Relaxed structures from a DFT study of the gas-phase reaction MoO2Br2 + Si(NH2)4 → MoO2(NHSi(NH2)3)Br + HBr; second reactant: a molecular model of an amino group, surface modeled: silicon nitride

They can include metastable forms and fragments. Learned potentials proposed many of the starting structures.

A free molecule (1 Br, 7 H, 1 Mo, 4 N, 2 O and 1 Si atoms, singlet), relaxed in ωB97X-D3(BJ):
16
pbc="F F F"
Mo -0.409 -2.047 -0.524
Br -2.825 -2.465 -0.417
N 0.341 -0.383 -1.234
H 0.956 -0.37 -2.034
Si 0.268 0.769 0.037
N -1.03 -0.108 0.844
H -0.968 -0.254 1.843
H -1.98 0.142 0.603
N 1.519 0.885 1.189
H 2.332 1.446 0.985
H 1.767 0.072 1.735
N 0 2.322 -0.589
H -0.467 2.467 -1.469
H 0.049 3.155 -0.026
O 0.414 -2.574 0.837
O 0.035 -3.057 -1.78
